Relaxed surfaces of SbFr3Te3 (P213)

Miller indices refer to the conventional cell with roughly a = 11.1 Å. A slab's termination, or an adsorbate's site, needn't be the most stable one. Unless it was free, the lattice is the bulk crystal's, which may come from another functional.

A (100) slab (12 Fr, 4 Sb and 12 Te atoms), relaxed in r2SCAN+rVV10 with the first 10 atoms held:
28
Lattice="11.419 0 0 0 11.419 0 0 0 27.067" pbc="T T F"
Fr 9.383 9.383 11.497
Te 5.184 8.517 11.884
Fr 4.873 0.837 12.697
Fr 6.443 4.976 12.8
Te 8.612 1.65 13.007
Te 2.902 4.06 14.06
Fr 0.733 0.733 14.267
Fr 10.582 4.873 14.371
Te 10.893 8.612 15.183
Fr 3.673 7.746 15.57
Fr 4.519 10.582 8.455
Te 2.621 7.206 8.62
Fr 6.37 6.298 8.668
Te 6.037 2.666 9.53
Fr 1.83 3.726 10.25
Sb 8.725 2.521 10.337
Te 9.595 5.168 10.51
Te 1.591 10.895 10.729
Sb 2.468 8.249 11.168
Sb 8.177 8.879 15.899
Te 7.3 6.234 16.338
Te 3.885 0.541 16.557
Sb 3.016 3.188 16.73
Fr 7.54 1.984 16.817
Te 0.327 3.044 17.537
Te 8.331 9.922 18.447
Fr 0.661 10.831 18.399
Fr 10.228 6.546 18.612

A (111) slab (24 Fr, 8 Sb and 24 Te atoms), relaxed in r2SCAN+rVV10 with the first 21 atoms held:
56
Lattice="16.1489 0 0 8.0745 13.9854 0 0 0 29.7915" pbc="T T F"
Sb 0 0 12.569
Te 14.61 6.573 12.701
Te 19.301 9.367 12.701
Te 14.536 12.032 12.701
Fr 5.074 1.732 13.25
Fr 12.112 3.528 13.25
Fr 7.038 8.725 13.25
Te 8.96 1.429 14.038
Te 4.832 5.511 14.038
Te 10.431 7.045 14.038
Fr 17.306 3.994 14.849
Fr 10.954 10.986 14.849
Fr 20.186 12.991 14.849
Fr 16.149 9.324 14.943
Fr 13.295 6.309 16.486
Fr 20.186 8.36 16.486
Fr 14.965 13.302 16.486
Te 3.219 0.941 16.55
Te 13.725 2.317 16.55
Te 7.28 10.727 16.55
Fr 8.074 4.662 16.739
Fr 0 0 8.532
Te 7.434 1.165 9.906
Fr 14.796 4.092 9.942
Te 11.423 5.856 9.906
Te 5.367 6.964 9.906
Fr 21.356 10.768 9.942
Fr 12.295 13.111 9.942
Fr 16.149 9.324 10.534
Te 13.685 0.457 11.317
Te 1.628 1.905 11.317
Te 8.91 11.623 11.317
Fr 8.074 4.662 11.52
Sb 19.633 6.676 11.874
Sb 12.114 7.63 11.874
Sb 16.699 13.665 11.874
Te 16.927 6.881 18.069
Te 13.645 9.871 18.069
Te 17.875 11.219 18.069
Sb 11.64 1.92 18.327
Sb 3.917 2.945 18.327
Sb 8.666 9.121 18.327
Fr 0 0 18.456
Te 6.408 2.163 19.233
Te 11.071 4.468 19.233
Te 6.744 7.354 19.233
Sb 16.149 9.324 19.197
Fr 14.892 3.984 20.011
Fr 21.401 10.905 20.011
Fr 12.153 13.082 20.011
Te 12.891 0.764 20.541
Te 2.291 2.44 20.541
Te 9.042 10.781 20.541
Fr 9.171 0.174 20.716
Fr 3.64 5.956 20.716
Fr 11.412 7.855 20.716

A (110) slab (24 Fr, 8 Sb and 24 Te atoms), relaxed in r2SCAN+rVV10 with the first 24 atoms held:
56
Lattice="11.419 0 0 0 16.1489 0 0 0 32.1722" pbc="T T F"
Fr 0.837 4.037 12.884
Fr 6.443 12.112 13.031
Te 2.902 10.573 13.273
Fr 4.976 3.001 14.067
Fr 7.746 6.917 14.067
Fr 10.582 10.928 14.067
Sb 2.54 15.704 14.067
Sb 3.169 8.074 14.512
Te 5.184 15.263 14.886
Te 0.526 7.256 14.953
Fr 9.383 0 15.225
Te 1.65 1.613 15.748
Te 7.359 10.499 16.424
Fr 3.673 12.112 16.947
Te 6.236 4.856 17.219
Te 10.893 12.997 17.286
Sb 8.879 4.037 17.66
Fr 4.873 1.184 18.105
Fr 2.036 5.195 18.105
Fr 10.686 9.111 18.105
Sb 8.25 12.556 18.105
Te 8.612 1.539 18.899
Fr 0.733 0 19.141
Fr 6.547 8.074 19.288
Te 7.1 3.066 8.715
Te 6.038 12.793 9.294
Fr 3.452 3.967 9.365
Te 11.005 4.807 9.353
Fr 10.361 1.099 9.67
Sb 8.707 12.09 9.667
Fr 5.168 9.098 9.801
Sb 8.425 4.729 10.46
Fr 2.149 13.299 10.694
Fr 0.643 8.073 11.038
Te 8.601 9.624 11.013
Fr 6.505 0.057 11.142
Te 2.697 0.83 11.56
Te 9.712 13.86 11.632
Te 4.051 6.451 12.394
Te 8.632 3.093 12.767
Te 2.923 9.018 19.405
Te 9.761 5.661 19.778
Te 4.002 14.4 20.54
Te 8.407 11.282 20.612
Fr 0.795 12.055 21.03
Fr 6.352 4.039 21.134
Te 2.892 2.487 21.16
Fr 7.859 14.962 21.479
Sb 2.715 7.382 21.712
Fr 10.877 3.013 22.371
Sb 2.998 0.022 22.505
Fr 4.651 11.013 22.503
Te 5.296 7.304 22.819
Fr 9.162 8.145 22.807
Te 0.328 15.468 22.878
Te 1.391 9.046 23.457

A (211) slab (36 Fr, 12 Sb and 36 Te atoms), relaxed in r2SCAN+rVV10 with the first 44 atoms held:
84
Lattice="16.1489 0 0 0 19.7783 0 0 0 32.6802" pbc="T T F"
Te 6.536 17.509 12.66
Te 7.28 6.957 13.012
Te 0.818 2.877 13.103
Te 11.226 0.365 13.591
Te 12.906 16.063 13.566
Fr 14.965 9.406 13.81
Fr 9.232 14.361 13.825
Fr 15.112 19.355 13.895
Te 13.65 5.621 14.073
Te 2.357 17.509 14.077
Sb 8.519 4.763 14.236
Te 11.293 10.916 14.411
Te 6.461 2.877 14.479
Te 1.68 6.957 14.546
Te 5.65 12.214 14.87
Sb 0 4.763 15.007
Fr 8.074 19.355 15.69
Fr 0 14.361 15.83
Fr 8.074 9.406 15.86
Fr 5.221 15.999 16.141
Fr 2.88 1.176 16.156
Fr 5.074 6.17 16.226
Sb 3.593 11.356 16.567
Fr 12.112 3.066 16.824
Fr 12.112 7.863 16.824
Sb 12.112 12.082 16.824
Fr 12.112 17.932 16.824
Te 8.96 5.621 16.867
Te 14.61 10.916 17.322
Te 15.354 0.365 17.674
Te 8.893 16.063 17.765
Te 4.832 9.47 18.228
Te 3.152 13.55 18.253
Fr 6.891 2.813 18.472
Fr 1.157 7.768 18.487
Fr 7.038 12.762 18.556
Te 10.431 10.916 18.739
Te 5.576 18.806 18.735
Sb 0.445 17.949 18.898
Te 3.219 4.323 19.073
Te 14.536 16.063 19.141
Te 9.755 0.365 19.207
Te 13.725 5.621 19.532
Sb 8.074 17.949 19.668
Te 1.336 13.597 9.111
Te 15.09 9.859 10.003
Te 13.68 18.797 10.229
Fr 1.181 17.483 10.3
Sb 1.388 11.185 10.422
Te 3.849 0.522 10.76
Fr 14.174 13.466 10.985
Fr 0.062 6.326 11.106
Fr 7.957 0.898 11.282
Fr 13.377 2.604 11.474
Sb 11.673 17.925 11.896
Fr 4.153 4.324 11.962
Fr 3.957 14.561 11.976
Fr 11.021 7.831 12.191
Fr 4.041 9.437 12.833
Te 1.271 12.065 13.094
Sb 4.438 19.229 13.218
Fr 8.154 7.535 20.178
Fr 0.048 12.704 20.194
Fr 11.472 14.242 20.366
Fr 16.144 2.87 20.648
Fr 13.181 9.404 20.902
Fr 13.138 19.448 20.915
Sb 11.543 4.729 21.024
Fr 3.579 16.167 20.977
Sb 3.926 5.686 21.438
Te 0.863 18.854 21.5
Fr 4.118 1.505 21.718
Te 6.462 4.586 21.884
Fr 4.035 10.495 21.941
Te 0.57 9.399 22.231
Te 10.978 6.883 22.707
Te 12.709 2.962 22.834
Te 13.733 12.549 23.149
Te 2.338 4.501 23.327
Te 2.006 13.396 23.432
Fr 15.369 15.926 23.393
Fr 14.879 6.156 23.485
Sb 0.02 11.481 24.036
Fr 9.254 3.92 24.299

A (201) slab (24 Fr, 8 Sb and 24 Te atoms), relaxed in r2SCAN+rVV10 with the first 26 atoms held:
56
Lattice="11.419 0 0 0 25.5337 0 0 0 29.1095" pbc="T T F"
Fr 0.837 7.286 12.155
Fr 7.746 10.392 12.367
Sb 3.169 11.631 12.423
Fr 4.873 21.55 12.904
Te 9.769 0.827 13
Te 0.526 10.994 13.1
Te 7.359 14.535 13.471
Fr 3.673 16.231 13.457
Te 10.893 17.178 13.498
Te 8.612 22.138 13.545
Fr 4.976 6.677 13.606
Fr 0.733 20.755 14.262
Sb 8.25 17.019 14.414
Sb 2.54 3.408 14.695
Fr 6.443 25.206 14.848
Fr 10.686 13.75 15.504
Te 5.184 3.249 15.611
Te 1.65 5.892 15.639
Te 2.902 23.823 15.564
Fr 9.383 4.196 15.653
Te 6.236 9.433 16.009
Te 4.06 19.6 16.109
Fr 10.582 24.411 16.206
Sb 8.879 8.796 16.686
Fr 2.036 10.035 16.742
Fr 6.547 13.141 16.954
Te 7.193 4.952 8.494
Te 10.997 7.037 8.576
Fr 3.592 6.254 8.806
Fr 1.045 10.63 9.034
Sb 8.403 7.138 9.643
Fr 10.469 3.574 10.08
Te 2.857 13.667 10.581
Te 4.097 9.443 10.913
Te 6.02 24.749 11.146
Fr 10.516 14.275 11.16
Sb 8.695 24.154 11.595
Fr 6.54 3.029 11.768
Te 2.735 3.836 11.9
Fr 2.196 0.118 12.236
Te 8.635 6.349 12.362
Te 2.926 14.078 16.748
Fr 7.905 20.309 16.873
Te 8.444 16.591 17.209
Fr 0.831 17.398 17.341
Sb 2.986 21.806 17.514
Fr 4.807 6.152 17.949
Te 0.31 21.212 17.964
Te 9.806 10.984 18.197
Te 8.566 6.76 18.529
Fr 4.759 16.853 19.029
Sb 2.693 13.289 19.466
Fr 6.754 9.797 20.075
Fr 9.302 14.173 20.303
Te 5.287 13.39 20.533
Te 1.483 15.475 20.615

A (310) slab (36 Fr, 12 Sb and 36 Te atoms), relaxed in r2SCAN+rVV10 with the first 41 atoms held:
84
Lattice="11.419 0 0 0 36.1101 0 0 0 30.6887" pbc="T T F"
Fr 9.383 4.899 12.467
Fr 10.582 26.024 12.708
Fr 4.976 8.1 12.774
Te 4.06 11.857 12.848
Te 8.612 15.465 12.831
Sb 8.879 18.254 12.839
Te 6.236 19.183 12.811
Te 10.893 1.158 12.901
Te 2.807 32.522 13.163
Sb 8.25 0.398 13.436
Te 1.65 6.108 13.656
Fr 2.036 19.09 13.755
Fr 7.746 11.603 14.525
Te 7.359 24.586 14.624
Sb 2.54 30.296 14.844
Te 8.517 34.282 15.117
Sb 3.169 12.44 15.44
Te 2.902 15.229 15.449
Te 9.769 18.837 15.431
Te 5.184 29.536 15.379
Te 0.526 11.51 15.469
Fr 10.686 22.593 15.506
Fr 4.873 4.67 15.572
Fr 3.673 25.795 15.813
Fr 0.837 34.834 15.789
Fr 6.443 16.713 15.921
Fr 0.733 3.147 15.97
Fr 6.547 21.137 16.101
Fr 9.383 30.176 16.078
Fr 10.582 15.191 16.319
Te 8.612 4.632 16.442
Te 6.236 8.35 16.422
Fr 4.976 33.377 16.385
Te 4.06 1.024 16.459
Sb 8.879 7.421 16.45
Te 10.893 26.435 16.512
Te 2.807 21.689 16.774
Sb 8.25 25.675 17.047
Te 1.65 31.385 17.267
Fr 2.036 8.257 17.366
Fr 7.746 0.77 18.136
Fr 5.092 25.901 8.355
Fr 0.726 24.198 8.755
Sb 8.694 28.821 9.23
Te 6.012 29.534 9.225
Te 8.685 25.997 9.4
Te 4.05 22.302 9.497
Te 2.919 7.328 9.67
Fr 2.234 29.5 10.888
Te 7.319 35.5 11.073
Sb 2.766 5.079 11.207
Fr 7.591 22.518 11.259
Fr 10.633 33.6 11.634
Te 2.907 25.814 11.736
Te 9.725 29.66 11.731
Te 5.407 4.431 11.852
Fr 5.05 15.623 11.875
Te 0.384 22.148 11.86
Fr 0.937 9.396 12.039
Sb 3.067 23.008 11.965
Fr 3.91 0.831 12.298
Fr 6.532 31.948 12.31
Fr 6.439 27.496 12.415
Fr 0.745 14.015 12.468
Te 7.394 13.518 17.822
Sb 2.594 19.426 18.398
Te 8.403 23.396 18.699
Sb 3.083 1.749 19.007
Te 2.952 4.601 18.96
Te 9.715 8.061 19.036
Te 5.282 18.8 19.028
Te 0.437 0.936 19.106
Fr 6.497 5.867 19.434
Fr 10.702 11.909 19.423
Fr 9.48 19.227 19.438
Fr 0.606 24.006 19.375
Fr 3.485 15.499 19.469
Fr 6.516 10.471 19.732
Fr 10.836 4.463 20.017
Te 10.809 15.638 20.02
Sb 8.1 14.942 20.224
Fr 4.941 22.305 20.242
Te 1.58 20.465 20.73
Te 8.07 12.923 22.058

A (210) slab (24 Fr, 8 Sb and 24 Te atoms), relaxed in r2SCAN+rVV10 with the first 26 atoms held:
56
Lattice="11.419 0 0 0 25.5337 0 0 0 28.5984" pbc="T T F"
Fr 10.686 13.75 12.074
Te 9.769 10.021 12.531
Te 10.893 17.696 12.526
Te 1.65 22.703 12.573
Fr 7.746 2.732 12.657
Fr 6.547 12.393 12.869
Te 2.902 6.452 13.059
Sb 8.25 17.019 13.163
Fr 6.443 7.988 13.316
Sb 3.169 3.689 13.444
Te 2.807 13.034 13.457
Te 0.526 2.774 13.604
Fr 10.582 6.537 13.925
Fr 4.873 21.55 14.674
Te 6.236 25.313 14.995
Te 8.517 15.053 15.142
Sb 8.879 24.398 15.154
Fr 0.733 20.099 15.283
Sb 2.54 11.068 15.435
Te 8.612 21.635 15.54
Fr 0.837 15.695 15.73
Fr 2.036 25.355 15.942
Te 7.359 5.384 16.025
Te 5.184 10.391 16.072
Te 4.06 18.066 16.068
Fr 4.976 14.337 16.525
Te 2.845 23.22 8.436
Fr 5.115 6.147 9.434
Te 6.159 9.751 9.93
Sb 8.794 8.932 10.113
Fr 0.775 4.824 10.261
Sb 2.684 21.258 10.331
Fr 0.954 0.159 10.514
Te 8.636 6.122 10.588
Te 4.018 2.727 10.971
Te 7.351 15.658 10.985
Te 5.333 20.653 11.028
Fr 5.144 24.401 11.176
Fr 2.257 9.896 11.536
Fr 9.304 20.932 11.536
Fr 3.872 17.201 12.014
Fr 9.582 10.886 16.584
Fr 3.595 7.155 17.063
Fr 7.966 18.191 17.062
Fr 10.853 3.686 17.422
Te 11.043 7.434 17.57
Te 1.642 12.429 17.613
Te 9.727 25.36 17.627
Te 2.926 21.965 18.011
Fr 6.664 2.394 18.084
Sb 8.393 6.829 18.267
Fr 6.484 23.263 18.338
Sb 3.084 19.155 18.485
Te 0.45 18.336 18.668
Fr 10.824 21.941 19.164
Te 8.554 4.867 20.163

A (310) slab (36 Fr, 12 Sb and 36 Te atoms), relaxed in r2SCAN+rVV10 with the first 28 atoms held:
84
Lattice="11.419 0 0 0 36.1101 0 0 0 26.7628" pbc="T T F"
Fr 7.746 22.436 11.961
Te 7.359 35.419 12.06
Sb 2.54 5.019 12.28
Te 8.517 9.005 12.553
Te 5.184 4.258 12.815
Te 0.526 22.344 12.905
Sb 3.169 23.273 12.876
Te 2.902 26.062 12.885
Te 9.769 29.67 12.867
Fr 10.686 33.426 12.942
Fr 4.873 15.503 13.008
Fr 3.673 0.518 13.249
Fr 0.837 9.557 13.225
Fr 0.733 13.98 13.406
Fr 6.443 27.546 13.357
Fr 9.383 4.899 13.514
Fr 6.547 31.97 13.537
Fr 4.976 8.1 13.82
Fr 10.582 26.024 13.755
Te 10.893 1.158 13.948
Te 4.06 11.857 13.895
Te 8.612 15.465 13.877
Sb 8.879 18.254 13.886
Te 6.236 19.183 13.858
Te 2.807 32.522 14.21
Sb 8.25 0.398 14.483
Te 1.65 6.108 14.703
Fr 2.036 19.09 14.802
Te 7.531 10.378 8.607
Fr 6.964 33.322 8.985
Fr 10.689 7.898 9.183
Te 5.122 14.867 9.181
Sb 2.442 15.097 9.348
Fr 5.098 26.184 9.36
Te 0.456 32.6 9.423
Te 3.536 35.63 9.374
Te 9.438 4.332 9.734
Fr 0.937 20.288 9.657
Fr 6.34 2.288 9.769
Fr 6.564 6.784 9.888
Fr 0.812 24.755 9.856
Fr 3.911 11.129 9.971
Fr 9.32 15.294 10.006
Fr 11.143 1.036 10.102
Fr 5.384 18.806 10.11
Te 4.082 22.572 10.06
Te 6.166 29.82 10.232
Te 11.29 11.826 10.252
Sb 8.861 29.016 10.299
Sb 2.942 33.163 10.25
Te 8.7 26.212 10.374
Te 2.821 7.3 10.691
Sb 8.596 11.339 10.92
Te 9.127 18.966 10.941
Te 1.784 16.968 11.215
Fr 2.096 29.657 11.725
Fr 7.805 11.87 15.038
Te 7.493 24.558 15.547
Te 3.418 22.561 15.822
Sb 2.886 30.188 15.843
Te 8.531 34.226 16.071
Te 2.99 15.314 16.389
Sb 8.651 8.364 16.512
Te 0.456 11.706 16.531
Sb 3.152 12.511 16.464
Te 5.58 29.701 16.51
Fr 5.434 4.381 16.661
Te 9.792 18.954 16.703
Fr 11.094 22.72 16.653
Fr 3.61 26.233 16.756
Fr 9.621 30.397 16.792
Fr 6.521 16.772 16.907
Fr 0.854 34.743 16.875
Te 3.729 1.084 17.029
Fr 0.631 3.128 16.994
Fr 6.646 21.239 17.106
Te 6.165 8.926 17.339
Te 9.246 5.897 17.389
Fr 10.807 15.343 17.403
Sb 8.151 26.43 17.414
Te 10.831 26.66 17.581
Fr 4.979 33.629 17.579
Fr 1.254 8.204 17.777
Te 1.821 31.149 18.156

A (310) slab (36 Fr, 12 Sb and 36 Te atoms), relaxed in r2SCAN+rVV10 with the first 28 atoms held:
84
Lattice="11.419 0 0 0 36.1101 0 0 0 26.7628" pbc="T T F"
Fr 7.746 22.436 11.961
Te 7.359 35.419 12.06
Sb 2.54 5.019 12.28
Te 8.517 9.005 12.553
Te 5.184 4.258 12.815
Te 0.526 22.344 12.905
Sb 3.169 23.273 12.876
Te 2.902 26.062 12.885
Te 9.769 29.67 12.867
Fr 10.686 33.426 12.942
Fr 4.873 15.503 13.008
Fr 3.673 0.518 13.249
Fr 0.837 9.557 13.225
Fr 0.733 13.98 13.406
Fr 6.443 27.546 13.357
Fr 9.383 4.899 13.514
Fr 6.547 31.97 13.537
Fr 4.976 8.1 13.82
Fr 10.582 26.024 13.755
Te 10.893 1.158 13.948
Te 4.06 11.857 13.895
Te 8.612 15.465 13.877
Sb 8.879 18.254 13.886
Te 6.236 19.183 13.858
Te 2.807 32.522 14.21
Sb 8.25 0.398 14.483
Te 1.65 6.108 14.703
Fr 2.036 19.09 14.802
Te 7.515 10.346 8.583
Fr 6.839 33.348 8.981
Fr 10.682 7.916 9.165
Te 5.219 14.892 9.191
Sb 2.533 15.12 9.33
Te 3.47 35.713 9.303
Fr 5.1 26.19 9.362
Te 0.408 32.641 9.386
Te 9.441 4.323 9.71
Fr 0.962 20.287 9.655
Fr 6.318 2.287 9.766
Fr 6.552 6.786 9.898
Fr 0.81 24.761 9.861
Fr 3.916 11.166 9.954
Fr 9.345 15.282 10.007
Fr 11.08 0.96 10.093
Fr 5.417 18.795 10.108
Te 4.102 22.567 10.083
Te 6.171 29.814 10.232
Sb 2.889 33.246 10.206
Te 11.256 11.81 10.258
Sb 8.866 29.015 10.298
Te 8.698 26.208 10.37
Te 2.812 7.297 10.688
Sb 8.56 11.32 10.904
Te 9.172 18.972 10.985
Te 1.825 16.98 11.197
Fr 2.098 29.711 11.7
Fr 7.807 11.816 15.063
Te 7.535 24.547 15.565
Te 3.462 22.554 15.777
Sb 2.851 30.207 15.859
Te 8.522 34.23 16.075
Te 2.989 15.319 16.393
Te 0.461 11.713 16.531
Sb 3.156 12.512 16.465
Te 5.546 29.717 16.504
Sb 8.598 8.28 16.556
Fr 5.371 4.456 16.67
Te 9.811 18.96 16.68
Fr 11.126 22.732 16.654
Fr 3.636 26.245 16.756
Fr 9.626 30.361 16.808
Fr 6.519 16.765 16.902
Fr 0.842 34.74 16.864
Fr 0.608 3.13 16.997
Te 3.731 1.094 17.053
Fr 6.672 21.24 17.108
Te 6.117 8.885 17.377
Fr 10.81 15.336 17.401
Sb 8.242 26.407 17.433
Te 9.18 5.813 17.459
Te 10.928 26.634 17.571
Fr 4.973 33.611 17.598
Fr 1.129 8.178 17.781
Te 1.806 31.181 18.18

A (100) slab (24 Fr, 8 Sb and 24 Te atoms), relaxed in r2SCAN+rVV10 with the first 34 atoms held:
56
Lattice="11.419 0 0 0 11.419 0 0 0 38.486" pbc="T T F"
Fr 4.873 0.837 12.697
Fr 6.443 4.976 12.8
Te 8.612 1.65 13.007
Te 2.902 4.06 14.06
Fr 0.733 0.733 14.267
Fr 10.582 4.873 14.371
Te 10.893 8.612 15.183
Fr 3.673 7.746 15.57
Sb 8.25 8.879 16.074
Te 7.359 6.236 16.341
Te 4.06 0.526 16.436
Sb 3.169 3.169 16.703
Fr 7.746 2.036 17.207
Te 0.526 2.902 17.593
Fr 0.837 10.582 18.406
Fr 10.686 6.443 18.51
Te 8.517 9.769 18.717
Te 2.807 7.359 19.769
Fr 4.976 10.686 19.976
Fr 6.547 6.547 20.08
Te 6.236 2.807 20.893
Fr 2.036 3.673 21.279
Sb 8.879 2.54 21.783
Te 9.769 5.184 22.05
Te 1.65 10.893 22.145
Sb 2.54 8.25 22.412
Fr 9.383 9.383 22.916
Te 5.184 8.517 23.303
Fr 4.873 0.837 24.116
Fr 6.443 4.976 24.219
Te 8.612 1.65 24.427
Te 2.902 4.06 25.479
Fr 0.733 0.733 25.686
Fr 10.582 4.873 25.79
Fr 4.598 10.648 8.395
Fr 6.544 6.317 8.556
Te 2.782 7.203 8.603
Te 6.067 2.728 9.541
Fr 1.903 3.748 10.216
Sb 8.752 2.526 10.351
Te 9.653 5.165 10.554
Te 1.715 10.816 10.771
Sb 2.747 8.221 11.16
Fr 9.511 9.326 11.602
Te 5.499 8.609 11.677
Te 11.209 8.519 26.809
Fr 3.802 7.803 26.884
Sb 8.456 8.908 27.326
Te 7.424 6.313 27.715
Te 3.944 0.545 27.932
Sb 3.043 3.184 28.135
Fr 7.613 1.961 28.27
Te 0.357 2.981 28.945
Te 8.491 9.925 29.883
Fr 0.835 10.811 29.93
Fr 10.307 6.48 30.091

A (110) slab (36 Fr, 12 Sb and 36 Te atoms), relaxed in r2SCAN+rVV10 with the first 32 atoms held:
84
Lattice="11.419 0 0 0 16.1489 0 0 0 40.2467" pbc="T T F"
Fr 9.383 0 15.225
Te 1.65 1.613 15.748
Te 7.359 10.499 16.424
Fr 3.673 12.112 16.947
Te 6.236 4.856 17.219
Te 10.893 12.997 17.286
Sb 8.879 4.037 17.66
Fr 4.873 1.184 18.105
Fr 2.036 5.195 18.105
Fr 10.686 9.111 18.105
Sb 8.25 12.556 18.105
Te 8.612 1.539 18.899
Fr 0.733 0 19.141
Fr 6.547 8.074 19.288
Te 2.807 8.869 19.643
Te 9.769 5.717 19.718
Te 4.06 14.469 20.529
Te 8.517 11.317 20.603
Fr 0.837 12.112 20.958
Fr 6.443 4.037 21.105
Te 2.902 2.499 21.347
Fr 10.582 2.854 22.142
Sb 2.54 7.63 22.142
Fr 4.976 11.075 22.142
Fr 7.746 14.992 22.142
Sb 3.169 0 22.587
Te 5.184 7.189 22.96
Te 0.526 15.331 23.028
Fr 9.383 8.074 23.299
Te 1.65 9.688 23.822
Te 7.359 2.424 24.499
Fr 3.673 4.037 25.022
Te 7.089 3.081 8.708
Fr 3.414 3.94 9.334
Te 11.015 4.774 9.404
Te 6.033 12.773 9.364
Fr 10.345 1.082 9.645
Sb 8.704 12.087 9.736
Fr 5.216 9.058 9.812
Sb 8.425 4.708 10.476
Fr 2.159 13.319 10.683
Fr 0.636 8.066 10.995
Fr 6.468 0.066 11.116
Te 8.608 9.646 11.123
Te 2.639 0.858 11.56
Te 9.711 13.901 11.656
Te 4.055 6.378 12.341
Te 8.629 3.041 12.759
Fr 0.817 4.042 13.009
Te 2.993 10.493 13.089
Fr 6.477 12.176 13.155
Fr 5.001 3.008 14.033
Fr 7.799 6.841 14.063
Fr 10.655 11.017 14.083
Sb 2.472 15.727 14.062
Sb 3.222 8.054 14.424
Te 5.117 15.307 14.835
Te 0.568 7.339 14.917
Te 6.278 12.847 25.33
Te 10.827 4.879 25.412
Sb 8.932 12.132 25.823
Fr 10.71 1.029 26.213
Sb 8.182 4.459 26.185
Fr 4.945 9.169 26.164
Fr 2.089 13.345 26.183
Fr 0.767 8.01 27.092
Te 8.703 9.693 27.158
Fr 6.526 16.144 27.238
Te 2.919 0.996 27.488
Te 9.765 13.808 27.906
Te 4.002 6.285 28.59
Te 8.349 3.179 28.687
Fr 0.759 3.972 29.131
Te 2.898 10.54 29.123
Fr 6.346 12.12 29.252
Fr 7.869 6.867 29.563
Sb 2.716 15.478 29.771
Fr 10.925 11.128 30.435
Sb 2.994 8.099 30.511
Fr 4.635 2.955 30.602
Te 5.305 15.412 30.843
Fr 9.123 0.097 30.913
Te 0.324 7.414 30.883
Te 1.379 0.956 31.539
